Relaxed structures: amorphous SiO2/HfO2 with an oxide layer of 75% Be and 25% Ba

Each slab has the added oxide between SiO2 below and HfO2 above. Learned potentials melted, quenched and relaxed it. DFT then relaxed only its middle, for up to 12 steps.

A slab (Ba2Be6Hf24O104Si24), relaxed in r2SCAN:
160
Lattice="10.5 0 0 0 10.5 0 0 0 29" pbc="T T F"
O 2.996 5.014 5.471
O 5.246 6.572 5.812
O 5.366 3.873 5.872
Si 4.455 5.193 6.174
O 0.257 4.085 6.435
O 7.318 8.254 6.406
Si 1.819 4.564 6.538
O 7.016 1.911 6.611
O 10.146 8.079 6.76
Si 5.887 7.631 6.897
O 3.101 0.407 6.992
Si 5.922 2.995 7.132
O 2.465 3.141 7.06
O 4.772 8.794 7.149
O 1.563 6.036 7.202
Si 8.675 8.676 7.244
O 8.685 10.321 7.293
Si 8.118 1.306 7.645
Si 0.922 7.451 7.641
O 2.119 8.527 7.578
Si 3.167 1.871 7.74
Si 3.418 9.474 7.725
O 9.255 2.443 7.756
O 4.248 5.209 7.832
O 4.739 2.2 7.888
Si 10.026 3.853 7.889
O 6.521 4.073 8.223
O 9.201 5.213 8.289
O 6.17 6.789 8.27
Si 5.619 5.339 8.742
O 8.483 7.932 8.67
O 0.644 3.569 9.043
O 7.323 1.287 9.059
O 0.328 7.123 9.134
O 2.486 1.594 9.195
Si 9.276 6.598 9.188
O 3.622 9.763 9.328
Si 2.858 0.385 10.21
O 5.509 4.976 10.342
O 9.267 1.154 10.574
Si 7.641 1.388 10.605
Si 0.857 3.876 10.682
O 8.734 6.464 10.686
O 1.354 10.457 10.752
O 7.175 2.877 10.957
O 3.989 0.804 11.283
Si 0.217 1.004 11.274
O 2.103 4.759 11.329
O 1.032 2.415 11.371
O 9.934 4.336 11.382
O 6.734 0.38 11.474
Si 6.211 4.037 11.522
Si 8.835 5.445 11.926
O 5.013 8.95 11.93
Si 5.238 0.049 12.051
O 7.335 4.931 12.253
O 3.833 6.668 12.408
O 5.189 3.357 12.594
Si 2.706 5.545 12.707
O 10.236 0.736 12.788
Si 4.8 7.835 13.093
O 9.281 5.948 13.366
O 0.119 8.705 13.441
O 1.439 6.096 13.492
O 5.093 0.508 13.586
O 6.173 7.265 13.662
O 2.025 10.46 13.716
Si 0.45 10.207 13.834
O 3.399 4.553 13.86
Ba 0.139 3.191 14.098
Si 4.429 3.266 14.07
Be 7.411 6.709 14.441
O 3.999 8.522 14.38
Hf 0.034 7.108 14.548
O 3.344 2.168 14.673
Hf 3.623 10.49 14.831
O 10.33 0.269 15.212
O 8.601 7.517 15.187
O 5.529 3.242 15.279
O 6.974 5.529 15.334
O 8.999 3.233 16.006
O 0.608 5.73 16.125
Ba 4.764 6.584 16.144
Be 2.631 2.192 16.213
O 1.394 3.229 16.343
Hf 7.182 3.939 16.348
O 0.612 8.295 16.341
Be 8.059 8.348 16.321
O 5.11 0.31 16.412
O 2.236 0.64 16.487
Be 1.733 4.711 16.595
O 6.578 8.583 16.55
Be 5.292 1.809 16.859
Hf 0.379 10.218 17.042
Si 5.593 9.576 17.348
O 3.896 2.422 17.365
O 3.099 4.951 17.417
O 6.693 2.067 17.534
O 8.574 5.206 17.626
O 8.989 8.549 17.593
O 9.506 1.201 17.726
Hf 10.284 6.772 17.738
O 4.225 8.739 17.652
Hf 10.133 3.281 17.762
Be 4.353 3.796 18.139
O 5.887 4.485 18.055
O 0.535 4.951 18.563
O 6.5 10.092 18.63
O 1.417 7.243 18.794
O 1.516 10.121 18.756
O 1.054 2.419 18.9
Hf 7.946 1.345 18.975
Hf 2.714 1.524 19.041
O 6.499 7.031 19.116
Hf 7.388 5.316 19.207
Hf 7.794 8.532 19.247
Hf 2.882 8.679 19.183
Hf 2.383 5.342 19.27
O 8.7 3.229 19.416
O 3.666 3.507 19.605
O 9.062 6.841 19.631
O 3.714 6.802 19.713
O 3.859 10.422 19.73
O 8.874 10.238 19.757
O 2.567 1.601 21.312
O 7.818 1.601 21.301
O 2.568 5.08 21.31
O 7.819 5.079 21.302
O 2.58 8.59 21.307
O 7.831 8.59 21.297
O 5.096 1.592 21.506
O 10.348 1.592 21.507
O 5.097 5.085 21.506
O 10.348 5.085 21.508
O 5.107 8.589 21.495
O 10.359 8.588 21.498
Hf 3.98 3.339 21.798
Hf 9.231 3.338 21.791
Hf 3.992 6.838 21.789
Hf 9.244 6.836 21.784
Hf 3.991 10.339 21.791
Hf 9.244 10.339 21.782
Hf 1.322 1.589 22.898
Hf 6.575 1.59 22.89
Hf 1.323 5.085 22.897
Hf 6.575 5.085 22.89
Hf 1.329 8.587 22.891
Hf 6.581 8.588 22.883
O 0.174 3.338 23.321
O 2.618 3.341 23.279
O 5.426 3.34 23.319
O 7.868 3.34 23.27
O 0.185 6.841 23.315
O 2.626 6.837 23.261
O 5.436 6.843 23.311
O 7.876 6.837 23.253
O 0.184 10.335 23.314
O 2.625 10.341 23.263
O 5.437 10.336 23.312
O 7.877 10.341 23.252

A slab (Ba2Be6Hf24O104Si24), relaxed in r2SCAN:
160
Lattice="10.5 0 0 0 10.5 0 0 0 28" pbc="T T F"
O 1.71 0.561 5.137
O 2.025 3.406 5.264
O 2.77 6.049 5.526
O 9.518 6.581 5.516
O 8.828 3.955 5.575
O 4.935 7.755 5.64
O 2.35 8.626 5.644
O 10.242 9.147 5.61
Si 1.447 2 5.857
O 10.325 1.927 5.98
Si 1.227 9.735 5.98
O 7.623 1.511 6.085
Si 3.375 7.465 6.095
Si 2.111 4.739 6.24
O 7.717 8.217 6.191
Si 9.323 7.994 6.299
Si 8.882 2.516 6.352
Si 9.522 5.212 6.359
Si 6.15 8.318 6.611
O 0.576 4.932 6.739
O 5.924 9.937 6.703
Si 6.875 0.625 7.251
O 2.175 1.933 7.315
O 3.033 4.495 7.536
O 1.116 10.161 7.569
O 8.635 5.38 7.727
O 3.365 7.484 7.72
O 9.944 7.774 7.805
O 8.842 2.826 7.95
O 5.944 7.46 7.991
O 8.086 10.448 8.096
O 5.98 1.523 8.243
Si 1.67 0.915 8.467
Si 8.258 4.146 8.702
Si 4.543 7.228 8.81
O 6.67 3.954 8.925
Si 0.133 8.492 9.044
O 0.165 1.213 9.124
Si 3.367 4.486 9.127
O 3.006 0.264 9.194
Si 9.17 0.446 9.274
Si 5.74 2.706 9.335
O 4.209 3.138 9.307
O 4.329 5.771 9.444
O 9.664 9.471 9.788
O 4.232 8.416 9.852
O 1.285 7.991 9.969
O 5.852 10.281 10.049
O 2.116 4.397 10.139
O 8.888 4.378 10.12
Si 4.241 10.008 10.122
O 8.272 1.015 10.455
O 6.028 2.191 10.83
Si 6.736 0.747 11.067
O 2.109 2.043 11.251
Si 1.696 3.612 11.544
O 3.899 0.042 11.593
Si 9.104 4.221 11.731
Si 1.463 8.339 11.697
O 0.105 3.62 11.752
O 1.413 10.019 11.803
Si 2.525 0.718 12.112
O 9.026 5.742 12.293
O 2.713 7.637 12.252
O 10.475 7.944 12.251
O 6.922 0.111 12.491
O 8.113 3.235 12.465
O 2.275 4.298 12.865
Si 9.822 6.775 13.258
Ba 9.576 10.337 13.29
O 2.721 1.196 13.617
Be 7.72 2.969 13.905
Ba 4.031 6.205 13.911
O 6.09 7.522 13.893
Be 6.772 0.393 14.01
Be 1.192 4.699 13.962
O 0.527 6.059 13.987
O 8.783 7.631 14.174
O 6.632 1.891 14.3
O 10.321 1.881 14.408
Si 7.266 8.06 14.78
O 7.433 9.739 14.905
O 8.384 3.718 15.091
O 4.721 3.796 15.147
O 0.951 10.123 15.077
Hf 1.64 1.598 15.177
Be 9.865 3.083 15.249
O 0.957 3.848 15.195
Be 5.784 2.713 15.273
O 7.183 7.72 16.395
O 2.419 0.554 16.837
O 6.248 2.661 16.777
O 9.93 2.897 16.889
O 2.632 2.961 16.865
O 2.865 5.5 16.936
O 9.538 0.301 16.982
O 6.258 5.258 16.982
O 9.688 5.391 17.041
Hf 0.869 9.662 16.993
Hf 4.463 4.107 17.105
Hf 7.986 4.105 17.077
Hf 1.017 4.286 17.281
O 9.849 8.29 17.265
Hf 8.028 9.445 17.321
O 6.109 10.269 17.348
O 2.05 8.226 17.581
Be 4.915 9.563 18.071
O 4.707 8.037 18.218
Hf 6.303 6.743 18.379
Hf 6.207 1.504 18.475
Hf 2.685 1.639 18.512
Hf 9.722 1.629 18.511
Hf 2.94 6.811 18.484
Hf 9.581 6.753 18.488
O 4.488 2.701 18.623
O 7.957 2.747 18.597
O 0.999 2.886 18.808
O 7.855 8.026 18.802
O 0.917 0.244 18.914
O 4.579 5.512 18.94
O 7.973 5.465 18.915
O 1.013 5.774 18.874
O 4.351 0.183 18.984
O 8 0.262 18.989
O 2.721 1.417 20.616
O 6.221 1.424 20.622
O 9.715 1.421 20.611
O 2.73 6.665 20.612
O 6.236 6.672 20.616
O 9.72 6.667 20.607
O 2.726 4.138 20.812
O 6.225 4.145 20.819
O 9.725 4.139 20.808
O 2.728 9.39 20.804
O 6.226 9.394 20.811
O 9.723 9.393 20.801
Hf 0.974 0.005 21.09
Hf 4.476 0.009 21.102
Hf 7.974 0.013 21.096
Hf 0.975 5.252 21.094
Hf 4.476 5.256 21.101
Hf 7.978 5.26 21.098
Hf 2.722 2.667 22.204
Hf 6.223 2.674 22.208
Hf 9.721 2.668 22.2
Hf 2.728 7.919 22.194
Hf 6.231 7.922 22.2
Hf 9.726 7.921 22.19
O 0.966 1.371 22.565
O 4.469 1.375 22.578
O 7.974 1.379 22.574
O 0.973 3.815 22.628
O 4.47 3.818 22.632
O 7.975 3.822 22.629
O 0.976 6.624 22.56
O 4.481 6.625 22.571
O 7.986 6.628 22.573
O 0.977 9.066 22.615
O 4.476 9.066 22.624
O 7.979 9.072 22.622

A slab (Ba2Be6Hf24O104Si24), relaxed in r2SCAN:
160
Lattice="10.5 0 0 0 10.5 0 0 0 28" pbc="T T F"
O 8.546 9.016 5.023
O 9.991 1.163 5.22
O 8.214 6.169 5.253
O 1.482 3.083 5.649
O 9.409 3.753 5.666
O 6.736 4.058 5.849
Si 7.879 7.685 5.787
Si 9.007 10.452 5.775
O 2.165 5.665 5.932
O 6.249 7.796 5.942
O 7.59 0.715 5.992
Si 10.462 2.546 6.009
Si 8.198 4.75 6.096
O 3.49 7.952 6.236
O 4.088 3.887 6.269
Si 2.477 4.132 6.417
O 5.176 10.099 6.458
Si 4.969 8.501 6.68
Si 2.273 7.023 6.83
Si 5.566 3.624 6.897
O 0.841 7.789 6.88
Si 6.334 0.602 7.01
O 9.816 9.944 7.1
O 5.664 2.043 7.21
O 8.616 7.689 7.224
O 10.492 2.224 7.592
Si 10.016 8.405 7.601
O 8.33 4.993 7.713
O 2.137 4.033 8.002
O 5.89 4.426 8.296
O 4.992 8.235 8.269
O 6.987 0.029 8.375
O 2.608 6.528 8.355
Si 1.157 2.383 8.704
O 2.329 1.431 9
Si 7.31 4.896 8.977
Si 2.165 5.26 9.222
O 6.972 6.492 9.23
O 10.294 8.448 9.177
Si 5.793 7.536 9.53
O 0.643 5.472 9.755
O 0.402 3.03 9.946
O 8.497 4.301 9.958
Si 7.073 10.317 9.994
O 3.283 4.732 10.24
O 8.661 10.323 10.24
O 6.518 8.771 10.332
Si 10.067 4.373 10.366
O 4.735 6.819 10.529
Si 9.712 9.102 10.555
O 6.043 4.482 10.814
O 6.272 0.815 10.964
Si 4.635 5.285 11.098
Ba 3.47 1.099 11.339
O 0.459 9.929 11.256
O 8.958 8.008 11.409
Be 6.505 3.495 11.938
Be 7.515 8.116 11.883
O 10.016 4.423 11.966
O 10.087 1.841 12.201
Si 0.173 0.373 12.562
O 4.23 5.075 12.632
O 5.356 2.737 12.665
O 7.805 2.944 12.652
Si 9.413 3.171 12.826
O 6.765 7.099 12.843
O 6.994 9.49 12.866
Hf 6.497 0.972 13.177
O 1.611 0.652 13.266
Be 4.504 3.756 13.473
O 9.598 10.167 13.495
O 4.717 0.42 13.722
Si 6.627 8.27 13.93
O 9.94 3.437 14.33
O 5.265 8.471 14.747
Be 1.533 0.992 14.753
O 3.995 3.693 14.871
O 9.368 5.914 14.926
O 7.373 0.694 14.987
Ba 3.722 6.306 14.986
O 7.904 8.244 15.004
Si 10.257 4.623 15.412
Hf 9.265 10.151 15.433
Hf 4.078 10.066 15.467
O 2.766 1.386 15.572
O 2.602 8.708 15.566
O 0.352 0.832 15.737
O 1.279 5.138 15.661
Be 3.199 2.879 15.808
Si 8.978 7.239 15.771
O 10.165 8.371 15.934
Be 6.86 0.331 16.462
O 9.994 4.035 16.905
O 5.439 10.459 16.855
O 8.383 6.739 17.16
O 8.192 10.448 17.173
O 2.625 3.216 17.297
O 5.701 6.188 17.423
O 2.881 6.634 17.415
Hf 1.746 8.461 17.419
O 7.226 3.716 17.542
O 2.977 10.249 17.47
Hf 1.496 1.242 17.587
Hf 1.301 5.118 17.836
O 0.476 7.001 18.087
O 0.47 9.95 18.133
Si 6.481 4.992 18.18
O 10.285 1.86 18.435
Hf 8.932 3.35 18.705
Hf 9.143 0.001 18.944
Hf 4.246 6.772 18.918
Hf 4.368 10.179 18.949
O 5.068 1.568 19.001
Hf 3.896 3.098 19.024
Hf 9.195 6.774 18.963
O 5.297 8.456 19.027
O 5.192 4.678 19.177
O 10.261 4.883 19.195
O 7.69 5.297 19.34
O 2.732 8.467 19.3
O 2.455 1.573 19.388
O 7.991 1.598 19.448
O 2.613 4.958 19.392
O 8.432 8.604 19.383
O 3.808 3.293 21.045
O 3.81 6.791 21.044
O 3.809 10.289 21.043
O 9.058 3.294 21.052
O 9.06 6.79 21.051
O 9.061 10.291 21.052
O 1.28 3.296 21.24
O 6.532 3.297 21.243
O 1.282 6.795 21.242
O 6.534 6.797 21.245
O 1.281 10.296 21.243
O 6.533 10.298 21.243
Hf 2.395 1.547 21.528
Hf 7.647 1.547 21.535
Hf 2.396 5.046 21.528
Hf 7.648 5.046 21.537
Hf 2.397 8.546 21.529
Hf 7.649 8.547 21.536
Hf 5.061 3.295 22.629
Hf 10.313 3.295 22.634
Hf 5.061 6.796 22.63
Hf 10.313 6.795 22.634
Hf 5.06 10.295 22.628
Hf 10.313 10.295 22.635
O 3.766 1.544 22.999
O 9.017 1.547 23.008
O 3.768 5.047 23
O 9.018 5.047 23.01
O 3.767 8.543 23.001
O 9.019 8.543 23.009
O 0.959 1.547 23.056
O 6.207 1.546 23.056
O 0.96 5.045 23.055
O 6.207 5.045 23.057
O 0.959 8.547 23.055
O 6.207 8.548 23.056

A slab (Ba2Be6Hf24O104Si24), relaxed in r2SCAN:
160
Lattice="10.5 0 0 0 10.5 0 0 0 28" pbc="T T F"
O 1.194 2.421 5.125
O 9.444 0.815 5.485
O 1.853 4.984 5.508
O 3.773 2.955 5.55
O 1.628 7.661 5.603
Si 2.246 3.444 5.843
O 3.962 6.274 5.829
O 5.391 8.342 5.759
O 7.312 9.922 5.784
O 5.031 0.62 5.899
Si 0.433 1.247 5.947
O 1.341 10.381 5.904
O 9.752 8.802 6.073
Si 2.404 6.354 6.198
O 6.418 5.698 6.33
Si 0.856 8.887 6.341
Si 8.786 10.09 6.336
Si 5.823 9.786 6.373
Si 4.861 2.137 6.457
O 6.269 3.005 6.469
Si 5.295 6.881 6.473
Si 6.443 4.4 7.322
O 2.088 3.343 7.442
O 0.125 1.775 7.45
O 2.34 6.485 7.827
O 1.108 8.76 7.939
O 4.353 1.982 8.008
O 5.719 9.681 8.001
O 8.699 10.322 7.952
O 5.27 7.155 8.075
O 5.158 4.375 8.318
Si 0.986 2.712 8.43
O 7.704 4.504 8.353
Si 1.553 7.498 8.84
Si 5.941 8.342 8.93
O 0.161 6.667 8.991
Si 4.823 3.034 9.129
O 0.121 3.906 9.077
O 8.803 2.053 9.347
Si 8.678 0.427 9.428
O 6.299 2.454 9.44
Si 7.696 3.223 9.495
O 1.598 1.849 9.67
O 7.383 8.181 9.717
Si 10.487 5.329 9.845
O 9.857 10.148 10.197
O 7.361 0.164 10.345
O 2.296 7.614 10.269
O 3.926 3.457 10.379
O 9.008 5.513 10.442
O 5.252 8.87 10.382
Si 6.766 9.259 10.881
O 7.652 3.594 11.136
O 0.986 5.5 11.15
Si 1.501 1.672 11.304
Si 1.506 7.024 11.612
Si 0.001 9.679 11.599
O 1.315 0.089 11.707
O 0.26 8.088 11.696
Si 8.357 4.957 11.785
O 0.377 2.642 11.874
Si 4.08 3.016 11.961
O 2.859 1.951 12.141
O 5.434 2.241 12.09
Be 6.825 2.607 12.264
O 7.218 5.898 12.401
O 7 9.312 12.488
Be 0.331 3.939 12.659
O 9.51 10.016 12.827
O 9.401 4.555 12.921
O 7.668 1.458 12.988
O 3.843 4.167 13.046
O 2.247 6.869 13.006
Si 8.021 10.392 13.238
O 6.809 3.793 13.804
O 1.047 4.402 13.947
Si 6.824 5.416 13.922
Be 4.082 5.241 14.101
Be 1.629 5.924 14.215
O 5.385 6.049 14.22
Ba 4.135 8.34 14.561
O 8.037 5.849 14.902
O 7.845 10.407 14.852
Hf 7.168 2.119 14.952
Ba 2.505 2.459 15.026
O 0.334 6.568 15.058
O 5.183 1.817 15.185
Hf 9.84 4.666 15.166
O 2.994 5.7 15.15
O 8.875 2.984 15.511
O 3.284 10.442 15.701
Be 7.756 6.134 16.533
O 1.945 7.959 16.605
O 10.188 9.365 16.553
O 0.948 4.402 16.721
O 5.972 9.278 16.709
O 1.009 1.199 16.787
Hf 10.335 7.421 16.761
O 8.227 7.742 16.831
Hf 8.104 9.727 16.797
Hf 4.817 0.686 16.856
O 6.949 1.295 16.873
O 6.514 5.284 16.889
O 9.217 5.534 17.089
Hf 2.575 6.006 17.112
Hf 1.942 9.911 17.168
O 3.616 1.986 17.661
O 4.23 6.932 17.791
O 3.537 4.51 18.1
O 3.757 9.735 18.145
O 8.982 0.376 18.265
Be 2.885 3.126 18.325
O 0.914 6.46 18.422
Hf 0.179 1.444 18.527
Hf 10.391 4.634 18.479
Hf 5.489 5.192 18.477
O 9.191 2.983 18.637
Hf 5.305 8.555 18.553
Hf 7.506 1.739 18.726
O 1.398 3.196 19.016
O 1.253 10.353 19.049
O 6.503 10.354 19.037
O 6.436 3.393 19.068
O 6.419 6.884 19.134
O 5.187 1.569 20.725
O 10.437 1.571 20.723
O 5.186 5.072 20.724
O 10.436 5.072 20.722
O 5.186 8.57 20.722
O 10.436 8.573 20.722
O 2.465 1.563 20.919
O 7.714 1.565 20.92
O 2.464 5.062 20.919
O 7.715 5.063 20.921
O 2.464 8.564 20.919
O 7.714 8.564 20.918
Hf 1.352 3.313 21.207
Hf 6.602 3.315 21.209
Hf 1.352 6.814 21.205
Hf 6.602 6.814 21.207
Hf 1.351 10.314 21.208
Hf 6.601 10.313 21.207
Hf 3.937 1.563 22.309
Hf 9.188 1.564 22.309
Hf 3.937 5.063 22.308
Hf 9.188 5.064 22.307
Hf 3.938 8.562 22.307
Hf 9.188 8.563 22.308
O 2.791 3.312 22.734
O 5.232 3.318 22.68
O 8.042 3.313 22.736
O 10.483 3.319 22.678
O 2.792 6.812 22.731
O 5.233 6.818 22.68
O 8.043 6.813 22.733
O 10.483 6.819 22.678
O 2.792 10.313 22.733
O 5.233 10.315 22.68
O 8.042 10.314 22.732
O 10.483 10.319 22.681

A slab (Ba2Be6Hf24O104Si24), relaxed in r2SCAN:
160
Lattice="10.5 0 0 0 10.5 0 0 0 28" pbc="T T F"
O 4.05 3.231 5.113
O 6.595 4.036 5.186
O 1.349 4.02 5.366
O 7.47 6.649 5.376
O 6.12 1.372 5.523
O 5.039 7.69 5.531
O 3.249 5.728 5.596
Si 5.555 2.891 5.698
O 6.96 9.418 5.733
Si 2.902 4.169 5.846
O 9.084 4.483 5.784
Si 7.578 5.099 5.95
Si 6.583 7.89 6.013
O 8.576 0.774 6.204
Si 0.034 3.964 6.35
Si 3.808 7.034 6.36
Si 7.029 0.372 6.459
O 2.605 8.134 6.47
O 0.008 2.388 6.738
O 0.534 10.145 6.702
Si 9.966 0.881 7.014
O 5.448 2.96 7.304
O 2.979 3.756 7.437
Si 1.488 8.949 7.356
O 0.316 5.029 7.542
O 6.995 5.216 7.485
O 6.71 7.757 7.637
O 4.504 6.445 7.734
O 0.514 7.755 7.912
O 6.599 0.377 8.083
Si 6.077 6.374 8.204
Si 4.164 3.02 8.261
O 2.411 9.719 8.441
O 9.461 0.794 8.544
Si 0.559 6.25 8.553
O 3.743 1.508 8.67
O 2.047 6.194 9.257
Si 2.601 0.537 9.374
Si 7.095 0.873 9.628
O 4.383 3.745 9.676
O 9.976 6.035 9.739
O 6.486 2.346 9.785
O 6.103 6.466 9.796
O 1.107 1.179 9.852
Si 10.002 0.649 10.058
O 6.35 10.253 10.515
O 8.509 1.11 10.57
Si 5.507 3.184 10.748
O 3.207 0.08 10.809
Si 2.542 6.427 10.795
O 10.169 9.688 10.754
O 2.663 8.027 11.098
O 3.95 5.823 11.234
Si 10.207 5.923 11.339
Si 5.601 5.974 11.278
O 6.215 4.477 11.355
O 1.309 5.732 11.651
Si 3.367 9.296 11.797
O 4.882 2.328 11.944
O 9.767 7.347 11.962
O 9.247 4.848 12.055
Si 9.52 8.963 12.069
Si 6.46 9.83 12.074
O 7.886 8.977 12.191
O 4.919 9.194 12.272
O 6.114 6.798 12.511
O 10.288 2.476 12.643
Ba 2.343 2.23 12.741
Si 9.124 3.475 13.038
O 6.648 0.432 13.198
O 2.536 9.65 13.174
O 7.582 3.099 13.339
O 10.294 9.378 13.397
Hf 5.745 2.081 13.85
Ba 8.01 6.698 13.937
Be 1.19 9.238 13.949
Be 3.867 9.882 14.249
O 4.181 0.859 14.296
O 4.348 3.638 14.314
O 9.556 4.306 14.507
O 4.1 8.523 14.968
O 2.784 6.187 15.068
Be 5.398 7.812 15.264
O 1.499 8.787 15.402
Be 2.837 7.693 15.485
O 6.633 8.631 15.624
O 9.025 1.981 15.711
Hf 4.031 4.918 15.658
O 5.707 6.225 15.687
Si 9.397 3.5 15.885
O 6.396 2.054 15.952
Be 7.75 1.333 16.142
O 0.191 3.565 16.892
O 8.361 4.296 16.937
O 2.949 3.693 17.134
Be 5.889 2.678 17.218
O 8.335 7.29 17.225
O 2.968 7.766 17.195
O 7.929 0.246 17.257
O 2.851 0.597 17.301
Hf 1.648 9.381 17.287
O 0.31 0.527 17.419
O 5.507 4.268 17.436
Hf 6.937 5.765 17.365
Hf 7.005 8.971 17.472
Hf 1.482 2.192 17.679
O 5.875 7.136 18.307
O 5.268 9.521 18.361
O 5.261 2.108 18.509
O 0.255 8.662 18.467
Hf 9.255 0.592 18.786
Hf 4.015 3.874 18.813
Hf 9.465 3.972 18.825
Hf 4.022 7.629 18.817
Hf 4.116 0.513 18.853
O 0.061 5.615 18.921
Hf 9.514 7.264 18.895
O 0.17 2.329 19.172
O 8.156 2.234 19.262
O 2.799 2.266 19.34
O 7.943 5.548 19.262
O 3.332 5.733 19.251
O 8.22 9.203 19.298
O 2.83 9.303 19.324
O 4.027 0.47 20.964
O 9.276 0.471 20.958
O 4.024 3.967 20.965
O 9.274 3.968 20.96
O 4.022 7.465 20.959
O 9.271 7.466 20.953
O 1.491 7.468 21.148
O 6.742 7.467 21.147
O 1.497 0.47 21.158
O 6.744 0.466 21.155
O 1.494 3.968 21.159
O 6.743 3.965 21.158
Hf 2.611 2.22 21.449
Hf 7.86 2.217 21.442
Hf 2.608 5.719 21.443
Hf 7.858 5.717 21.437
Hf 2.608 9.217 21.44
Hf 7.858 9.216 21.435
Hf 0.021 0.466 22.546
Hf 5.272 0.464 22.549
Hf 0.019 3.967 22.548
Hf 0.019 7.467 22.54
Hf 5.271 7.465 22.543
Hf 5.272 3.966 22.55
O 3.974 2.22 22.929
O 9.222 2.219 22.92
O 3.972 5.72 22.92
O 9.221 5.722 22.916
O 3.974 9.215 22.915
O 9.223 9.218 22.91
O 1.165 2.218 22.973
O 6.417 2.214 22.969
O 1.164 5.72 22.966
O 6.416 5.718 22.964
O 1.166 9.214 22.965
O 6.417 9.213 22.965

A slab (Ba2Be6Hf24O104Si24), relaxed in r2SCAN:
160
Lattice="10.5 0 0 0 10.5 0 0 0 28" pbc="T T F"
O 5.556 5.339 5.237
O 2.915 6.08 5.264
O 3.831 10.454 5.276
O 4.749 7.971 5.357
O 6.627 9.704 5.38
O 1.243 9.675 5.511
Si 4.431 6.442 5.742
O 7.293 3.114 5.789
O 9.223 9.119 5.779
Si 5.069 9.499 5.816
O 1.045 4.351 5.898
O 0.517 7.113 5.896
Si 2.395 0.167 6.074
O 1.891 1.73 6.129
O 9.864 2.401 6.2
Si 6.113 4.17 6.235
Si 1.555 5.878 6.153
Si 0.204 8.68 6.287
Si 7.862 9.688 6.457
Si 0.844 2.901 6.634
O 4.822 3.277 6.708
Si 8.362 2.306 6.766
O 8.015 0.734 6.945
O 4.457 6.346 7.356
O 5.171 9.845 7.415
O 6.718 4.893 7.574
O 2.683 10.059 7.561
O 1.917 5.953 7.734
O 7.599 8.615 7.672
O 0.293 8.938 7.894
O 8.348 3.036 8.237
O 0.941 3.118 8.247
Si 4.509 2.993 8.287
Si 3.371 5.82 8.419
Si 4.021 10.445 8.397
O 3.85 1.557 8.486
Si 7.117 3.914 8.818
O 3.652 4.265 8.836
O 5.88 2.914 9.117
Si 7.777 8.508 9.262
Si 0.198 9.043 9.485
O 9.126 9.218 9.812
Si 0.851 3.298 9.852
O 3.117 6.482 9.901
O 7.867 7 9.883
O 0.826 7.662 10.034
O 6.54 9.26 9.971
O 3.939 10.1 9.96
O 0.857 10.384 10.102
O 7.584 4.527 10.179
O 0.966 4.877 10.247
O 10.09 2.361 10.389
Si 1.616 6.356 10.57
O 1.88 2.313 10.765
Si 0.627 1.206 11.015
Si 4.035 0.118 11.512
Si 8.047 6.792 11.495
Be 7.427 4.176 11.602
Si 6.508 9.344 11.594
O 4.929 1.474 11.899
O 9.59 6.939 11.906
O 7.187 0.255 11.982
O 7.165 7.987 12.136
O 4.964 9.37 12.096
O 1.609 6.496 12.217
O 2.722 0.146 12.374
O 7.203 2.942 12.414
O 7.544 5.512 12.392
O 0.119 0.83 12.511
Si 6.434 1.555 12.572
Si 0.285 7.199 12.947
O 0.754 8.77 13.001
O 8.867 9.495 13.533
Si 10.339 10.055 13.523
Be 7.259 5.548 13.941
Ba 3.24 8.574 14.058
O 6.487 1.556 14.229
Ba 2.492 1.983 14.211
Be 7.151 3.155 14.423
O 10.464 6.713 14.436
Be 7.991 8.642 14.436
O 6.402 8.944 14.403
O 6.302 4.501 14.486
O 7.676 6.847 14.709
Be 6.233 7.494 14.897
O 0.326 0.033 14.996
O 8.458 3.317 15.249
O 4.922 6.759 15.238
O 4.25 0.099 15.269
Be 5.064 5.019 15.313
O 3.801 3.992 15.374
Hf 6.238 10.495 15.624
O 8.475 8.826 15.97
Hf 9.408 6.945 16.17
O 0.137 5.182 16.76
Hf 9.694 10.312 16.764
O 2.76 1.662 16.921
O 5.404 1.693 16.89
O 10.416 1.849 16.923
Hf 9.314 3.599 16.944
O 0.19 8.426 16.904
O 2.972 8.685 16.948
O 5.255 5.112 17.025
O 5.486 9.001 16.95
O 7.77 0.593 17.093
Hf 4.088 3.298 17.188
O 8.171 5.779 17.332
Hf 4.487 7.232 17.271
Hf 3.909 10.462 17.396
O 7.81 3.313 18.249
O 2.685 6.641 18.206
Hf 1.32 1.751 18.426
O 2.528 3.631 18.394
Hf 1.477 8.514 18.441
Hf 6.637 1.623 18.498
Hf 6.665 5.109 18.483
Hf 1.236 5.236 18.503
O 2.392 10.42 18.726
O 10.434 10.403 18.693
O 5.38 3.371 18.918
O 0.048 3.475 18.925
O 5.515 6.801 18.907
O 5.219 0.21 18.958
O 0.183 6.928 19
O 1.281 1.675 20.585
O 6.532 1.675 20.583
O 1.283 5.176 20.587
O 6.533 5.177 20.585
O 1.286 8.67 20.59
O 6.533 8.673 20.586
O 4.005 1.683 20.779
O 9.254 1.674 20.777
O 4.003 5.186 20.781
O 9.255 5.178 20.781
O 4.005 8.681 20.78
O 9.257 8.675 20.78
Hf 5.12 3.434 21.067
Hf 10.37 3.427 21.068
Hf 5.122 6.932 21.069
Hf 10.374 6.927 21.072
Hf 5.12 10.431 21.067
Hf 10.371 10.426 21.068
Hf 2.534 1.682 22.169
Hf 7.782 1.675 22.168
Hf 2.534 5.182 22.173
Hf 7.785 5.176 22.17
Hf 2.537 8.68 22.174
Hf 7.786 8.675 22.17
O 1.238 3.432 22.543
O 6.488 3.43 22.541
O 1.243 6.926 22.548
O 6.493 6.927 22.543
O 1.239 10.431 22.543
O 6.487 10.43 22.542
O 3.681 3.433 22.593
O 8.93 3.424 22.591
O 3.686 6.934 22.6
O 8.935 6.927 22.598
O 3.681 10.433 22.592
O 8.93 10.425 22.592
